Relaxed structures from a DFT study of cyclo[CCH2CH2CCHCH2CH2CH] adsorbed on Ir(211)

They can include metastable forms and reference structures, such as a clean host or a free molecule. Learned potentials proposed many of the starting structures, and made any amorphous part.

A slab (C8H10Ir72), relaxed in rev-vdW-DF2 with the first 36 atoms held:
90
Lattice="10.5678 0 0 -2.1136 10.3543 0 0 0 25" pbc="T T F"
Ir 9.511 0.863 6
Ir 7.397 2.589 6
Ir 5.284 4.314 6
Ir 3.17 6.04 6
Ir 1.057 7.766 6
Ir -1.057 9.492 6
Ir 3.523 0 6.788
Ir 1.409 1.726 6.788
Ir -0.705 3.451 6.788
Ir 7.75 5.177 6.788
Ir 5.636 6.903 6.788
Ir 3.523 8.629 6.788
Ir 5.988 0.863 7.575
Ir 3.875 2.589 7.575
Ir 1.761 4.314 7.575
Ir -0.352 6.04 7.575
Ir 8.102 7.766 7.575
Ir 5.988 9.492 7.575
Ir 0 0 8.363
Ir 8.454 1.726 8.363
Ir 6.341 3.451 8.363
Ir 4.227 5.177 8.363
Ir 2.114 6.903 8.363
Ir 0 8.629 8.363
Ir 2.466 0.863 9.151
Ir 0.352 2.589 9.151
Ir 8.806 4.314 9.151
Ir 6.693 6.04 9.151
Ir 4.579 7.766 9.151
Ir 2.466 9.492 9.151
Ir 7.045 0 9.938
Ir 4.932 1.726 9.938
Ir 2.818 3.451 9.938
Ir 0.705 5.177 9.938
Ir -1.409 6.903 9.938
Ir 7.045 8.629 9.938
Ir 9.499 0.846 10.719
Ir 7.382 2.57 10.723
Ir 5.271 4.295 10.715
Ir 3.156 6.019 10.722
Ir 1.041 7.751 10.719
Ir -1.066 9.47 10.721
Ir 1.396 1.696 11.463
Ir 9.852 3.438 11.455
Ir 7.731 5.152 11.461
Ir 5.621 6.884 11.452
Ir 3.496 8.615 11.476
Ir 1.399 10.335 11.468
Ir 5.992 0.862 12.277
Ir 3.891 2.581 12.253
Ir 1.772 4.315 12.255
Ir -0.354 6.057 12.266
Ir 8.111 7.786 12.268
Ir 6 9.496 12.27
Ir 8.463 1.744 13.101
Ir 6.342 3.449 13.14
Ir 4.233 5.152 13.144
Ir 2.111 6.895 13.143
Ir 0.016 8.634 13.145
Ir -2.105 10.351 13.14
Ir 4.577 7.678 13.736
Ir 2.456 0.865 13.778
Ir 0.35 2.584 13.783
Ir 8.813 4.305 13.786
Ir 6.69 6.023 13.782
Ir 2.442 9.448 13.891
Ir 2.773 3.397 14.502
Ir 0.651 5.108 14.503
Ir 9.09 6.837 14.511
Ir 4.909 10.299 14.549
Ir 4.87 1.695 14.589
Ir 6.978 8.534 14.612
C 3.305 9.647 15.776
H 9.048 1.001 15.951
H 3.66 7.525 16.007
C 6.01 9.414 16.2
C 8.147 0.495 16.317
C 4.987 0.572 16.395
C 3.712 8.443 16.628
H 3.935 0.531 16.737
H 7.433 2.388 16.862
C 5.155 8.592 17.165
C 7.355 1.368 17.276
H 5.597 7.594 17.303
H 2.986 8.292 17.45
C 5.867 1.073 17.553
H 5.416 1.994 17.956
H 7.889 1.399 18.246
H 5.164 9.086 18.15
H 5.773 0.322 18.361

A slab (C8H10Ir72), relaxed in rev-vdW-DF2 with the first 36 atoms held:
90
Lattice="10.5678 0 0 -2.1136 10.3543 0 0 0 25" pbc="T T F"
Ir 9.511 0.863 6
Ir 7.397 2.589 6
Ir 5.284 4.314 6
Ir 3.17 6.04 6
Ir 1.057 7.766 6
Ir -1.057 9.492 6
Ir 3.523 0 6.788
Ir 1.409 1.726 6.788
Ir -0.705 3.451 6.788
Ir 7.75 5.177 6.788
Ir 5.636 6.903 6.788
Ir 3.523 8.629 6.788
Ir 5.988 0.863 7.575
Ir 3.875 2.589 7.575
Ir 1.761 4.314 7.575
Ir -0.352 6.04 7.575
Ir 8.102 7.766 7.575
Ir 5.988 9.492 7.575
Ir 0 0 8.363
Ir 8.454 1.726 8.363
Ir 6.341 3.451 8.363
Ir 4.227 5.177 8.363
Ir 2.114 6.903 8.363
Ir 0 8.629 8.363
Ir 2.466 0.863 9.151
Ir 0.352 2.589 9.151
Ir 8.806 4.314 9.151
Ir 6.693 6.04 9.151
Ir 4.579 7.766 9.151
Ir 2.466 9.492 9.151
Ir 7.045 0 9.938
Ir 4.932 1.726 9.938
Ir 2.818 3.451 9.938
Ir 0.705 5.177 9.938
Ir -1.409 6.903 9.938
Ir 7.045 8.629 9.938
Ir 9.498 0.848 10.718
Ir 7.377 2.577 10.716
Ir 5.27 4.295 10.719
Ir 3.154 6.02 10.721
Ir 1.04 7.746 10.714
Ir -1.071 9.472 10.72
Ir 1.397 1.709 11.453
Ir 9.836 3.436 11.46
Ir 7.724 5.166 11.48
Ir 5.626 6.872 11.475
Ir 3.513 8.61 11.45
Ir 1.389 10.33 11.457
Ir 6.005 0.88 12.257
Ir 3.89 2.588 12.264
Ir 1.76 4.327 12.258
Ir -0.368 6.066 12.273
Ir 8.088 7.776 12.273
Ir 6.009 9.501 12.286
Ir 0.011 0.014 13.101
Ir 8.448 1.73 13.129
Ir 6.344 3.46 13.146
Ir 4.216 5.171 13.148
Ir 2.099 6.91 13.14
Ir 0.01 8.642 13.135
Ir 4.506 7.738 13.733
Ir 2.457 0.863 13.78
Ir 0.354 2.575 13.778
Ir 8.812 4.285 13.776
Ir 2.451 9.483 13.774
Ir 6.644 5.998 13.904
Ir 4.886 1.639 14.508
Ir 2.768 3.38 14.502
Ir 0.671 5.09 14.497
Ir -1.377 6.821 14.562
Ir 7.06 8.624 14.649
Ir 4.834 10.262 14.583
C 6.559 6.827 15.791
H 9.52 0.635 15.983
H 4.435 6.75 16.092
H 8.731 6.304 16.162
C 7.872 7.24 16.223
C 5.815 9.531 16.196
C 7.168 9.986 16.353
C 5.333 7.043 16.666
C 5.178 8.515 17.148
H -1.423 9.814 17.077
H 4.104 8.738 17.24
C 8.145 9.478 17.395
H 5.372 6.354 17.532
C 8.163 7.946 17.547
H -1.414 7.634 17.908
H 5.612 8.651 18.152
H 7.434 7.605 18.299
H 7.947 9.961 18.371

A slab (C8H10Ir72), relaxed in rev-vdW-DF2 with the first 36 atoms held:
90
Lattice="10.5678 0 0 -2.1136 10.3543 0 0 0 25" pbc="T T F"
Ir 9.511 0.863 6
Ir 7.397 2.589 6
Ir 5.284 4.314 6
Ir 3.17 6.04 6
Ir 1.057 7.766 6
Ir -1.057 9.492 6
Ir 3.523 0 6.788
Ir 1.409 1.726 6.788
Ir -0.705 3.451 6.788
Ir 7.75 5.177 6.788
Ir 5.636 6.903 6.788
Ir 3.523 8.629 6.788
Ir 5.988 0.863 7.575
Ir 3.875 2.589 7.575
Ir 1.761 4.314 7.575
Ir -0.352 6.04 7.575
Ir 8.102 7.766 7.575
Ir 5.988 9.492 7.575
Ir 0 0 8.363
Ir 8.454 1.726 8.363
Ir 6.341 3.451 8.363
Ir 4.227 5.177 8.363
Ir 2.114 6.903 8.363
Ir 0 8.629 8.363
Ir 2.466 0.863 9.151
Ir 0.352 2.589 9.151
Ir 8.806 4.314 9.151
Ir 6.693 6.04 9.151
Ir 4.579 7.766 9.151
Ir 2.466 9.492 9.151
Ir 7.045 0 9.938
Ir 4.932 1.726 9.938
Ir 2.818 3.451 9.938
Ir 0.705 5.177 9.938
Ir -1.409 6.903 9.938
Ir 7.045 8.629 9.938
Ir 9.49 0.849 10.704
Ir 7.375 2.571 10.713
Ir 5.263 4.291 10.716
Ir 3.158 6.025 10.709
Ir 1.03 7.754 10.731
Ir -1.073 9.466 10.714
Ir 1.387 1.702 11.453
Ir 9.84 3.439 11.456
Ir 7.729 5.16 11.461
Ir 5.629 6.883 11.454
Ir 3.499 8.597 11.457
Ir 1.374 10.318 11.476
Ir 1.773 4.335 12.25
Ir 5.994 0.871 12.255
Ir 3.871 2.603 12.266
Ir -0.346 6.036 12.274
Ir 8.124 7.756 12.29
Ir 6.015 9.49 12.254
Ir 0.006 0.033 13.068
Ir 8.455 1.709 13.126
Ir 6.338 3.465 13.149
Ir 4.209 5.199 13.138
Ir 2.1 6.903 13.109
Ir 0.011 8.696 13.33
Ir 8.773 4.261 13.747
Ir 2.467 0.92 13.794
Ir 0.337 2.586 13.775
Ir 6.638 6.007 13.767
Ir 4.595 7.762 13.781
Ir 2.509 9.499 13.78
Ir 4.896 1.677 14.502
Ir 2.75 3.417 14.504
Ir 4.892 10.292 14.502
Ir 0.646 5.062 14.59
Ir 6.952 8.601 14.56
Ir 9.099 6.773 14.661
C -0.378 8.499 15.324
H 8.318 9.567 15.528
H 1.73 8.464 15.755
C -1.731 8.577 15.884
C -0.106 5.947 16.231
C 0.777 8.33 16.302
H 8.615 4.834 16.526
C 9.081 5.822 16.616
H 1.814 6.551 16.989
C 0.784 6.938 16.974
H 0.742 9.142 17.05
C 8.592 8.254 17.361
H 7.325 6.509 17.572
C 8.4 6.74 17.624
H 7.69 8.789 17.691
H 0.453 7.005 18.024
H -1.145 8.658 17.963
H 8.724 6.491 18.651

A slab (C8H10Ir72), relaxed in rev-vdW-DF2 with the first 36 atoms held:
90
Lattice="10.5678 0 0 -2.1136 10.3543 0 0 0 25" pbc="T T F"
Ir 9.511 0.863 6
Ir 7.397 2.589 6
Ir 5.284 4.314 6
Ir 3.17 6.04 6
Ir 1.057 7.766 6
Ir -1.057 9.492 6
Ir 3.523 0 6.788
Ir 1.409 1.726 6.788
Ir -0.705 3.451 6.788
Ir 7.75 5.177 6.788
Ir 5.636 6.903 6.788
Ir 3.523 8.629 6.788
Ir 5.988 0.863 7.575
Ir 3.875 2.589 7.575
Ir 1.761 4.314 7.575
Ir -0.352 6.04 7.575
Ir 8.102 7.766 7.575
Ir 5.988 9.492 7.575
Ir 0 0 8.363
Ir 8.454 1.726 8.363
Ir 6.341 3.451 8.363
Ir 4.227 5.177 8.363
Ir 2.114 6.903 8.363
Ir 0 8.629 8.363
Ir 2.466 0.863 9.151
Ir 0.352 2.589 9.151
Ir 8.806 4.314 9.151
Ir 6.693 6.04 9.151
Ir 4.579 7.766 9.151
Ir 2.466 9.492 9.151
Ir 7.045 0 9.938
Ir 4.932 1.726 9.938
Ir 2.818 3.451 9.938
Ir 0.705 5.177 9.938
Ir -1.409 6.903 9.938
Ir 7.045 8.629 9.938
Ir 9.495 0.847 10.722
Ir 7.381 2.568 10.726
Ir 5.27 4.294 10.715
Ir 3.155 6.022 10.721
Ir 1.041 7.751 10.721
Ir -1.067 9.473 10.722
Ir 5.62 6.883 11.446
Ir 1.392 1.698 11.463
Ir 9.847 3.436 11.456
Ir 7.734 5.154 11.456
Ir 3.496 8.619 11.476
Ir 1.4 10.334 11.471
Ir 3.883 2.577 12.247
Ir 6.001 0.857 12.287
Ir 1.767 4.319 12.255
Ir -0.356 6.058 12.266
Ir 8.109 7.783 12.258
Ir 5.994 9.495 12.275
Ir 8.456 1.73 13.127
Ir 6.346 3.456 13.129
Ir 4.23 5.157 13.145
Ir 2.111 6.903 13.148
Ir 0.015 8.637 13.148
Ir -2.113 10.348 13.139
Ir 4.571 7.68 13.729
Ir 2.441 0.87 13.774
Ir 0.343 2.587 13.785
Ir 8.807 4.306 13.784
Ir 6.687 6.027 13.774
Ir 2.436 9.461 13.907
Ir 2.759 3.406 14.497
Ir 0.645 5.112 14.503
Ir 9.086 6.839 14.507
Ir 4.856 1.731 14.56
Ir 6.996 8.54 14.595
Ir 4.889 10.277 14.6
C 3.263 9.734 15.824
H 8.858 0.896 16.246
C 5.934 9.23 16.192
C 4.886 0.671 16.371
H 3.047 7.643 16.352
C 7.999 0.275 16.521
H 6.132 2.447 16.698
H 5.277 7.231 16.672
H 3.875 0.597 16.807
C 3.526 8.545 16.762
C 5.049 8.262 16.975
C 5.846 1.519 17.239
C 7.148 0.81 17.663
H 3.035 8.753 17.729
H 5.31 8.339 18.046
H 5.299 1.866 18.132
H 7.754 1.535 18.23
H 4.783 10.351 18.363

A slab (C8H10Ir72), relaxed in rev-vdW-DF2 with the first 36 atoms held:
90
Lattice="10.5678 0 0 -2.1136 10.3543 0 0 0 25" pbc="T T F"
Ir 9.511 0.863 6
Ir 7.397 2.589 6
Ir 5.284 4.314 6
Ir 3.17 6.04 6
Ir 1.057 7.766 6
Ir -1.057 9.492 6
Ir 3.523 0 6.788
Ir 1.409 1.726 6.788
Ir -0.705 3.451 6.788
Ir 7.75 5.177 6.788
Ir 5.636 6.903 6.788
Ir 3.523 8.629 6.788
Ir 5.988 0.863 7.575
Ir 3.875 2.589 7.575
Ir 1.761 4.314 7.575
Ir -0.352 6.04 7.575
Ir 8.102 7.766 7.575
Ir 5.988 9.492 7.575
Ir 0 0 8.363
Ir 8.454 1.726 8.363
Ir 6.341 3.451 8.363
Ir 4.227 5.177 8.363
Ir 2.114 6.903 8.363
Ir 0 8.629 8.363
Ir 2.466 0.863 9.151
Ir 0.352 2.589 9.151
Ir 8.806 4.314 9.151
Ir 6.693 6.04 9.151
Ir 4.579 7.766 9.151
Ir 2.466 9.492 9.151
Ir 7.045 0 9.938
Ir 4.932 1.726 9.938
Ir 2.818 3.451 9.938
Ir 0.705 5.177 9.938
Ir -1.409 6.903 9.938
Ir 7.045 8.629 9.938
Ir 9.492 0.844 10.71
Ir 7.379 2.565 10.719
Ir 5.265 4.292 10.717
Ir 3.154 6.016 10.719
Ir 1.048 7.747 10.712
Ir -1.068 9.475 10.71
Ir 1.383 1.703 11.466
Ir 9.848 3.432 11.452
Ir 7.736 5.155 11.46
Ir 5.62 6.884 11.452
Ir 3.511 8.6 11.461
Ir 1.396 10.34 11.459
Ir 6.007 0.857 12.262
Ir 3.867 2.608 12.263
Ir 1.739 4.346 12.302
Ir -0.358 6.057 12.279
Ir 8.103 7.776 12.27
Ir 6.012 9.495 12.276
Ir 8.463 1.71 13.143
Ir 4.23 5.179 13.144
Ir 2.126 6.9 13.126
Ir 0.024 8.65 13.08
Ir 8.453 10.353 13.116
Ir 6.337 3.446 13.159
Ir 8.77 4.259 13.735
Ir 2.477 0.856 13.783
Ir 0.339 2.566 13.784
Ir 6.665 5.994 13.752
Ir 4.578 7.75 13.784
Ir 2.465 9.491 13.783
Ir 4.885 1.659 14.502
Ir 2.759 3.376 14.513
Ir 4.889 10.263 14.514
Ir 0.629 5.086 14.628
Ir -1.33 6.978 14.613
Ir 6.968 8.486 14.623
H -1.115 9.388 15.801
H 1.476 7.86 15.923
C -0.706 5.738 16.125
C 8.09 7.757 16.211
C -1.196 8.414 16.295
H 8.03 4.589 16.389
C 0.619 5.959 16.62
C 1.088 7.391 16.842
C 8.642 5.327 16.931
H 6.697 6.341 17.086
C 7.756 6.62 17.183
H 0.946 5.256 17.401
C -0.125 8.208 17.353
H 1.906 7.408 17.58
H 0.227 9.206 17.662
H 8.942 4.876 17.894
H 7.904 6.977 18.216
H -0.536 7.713 18.25
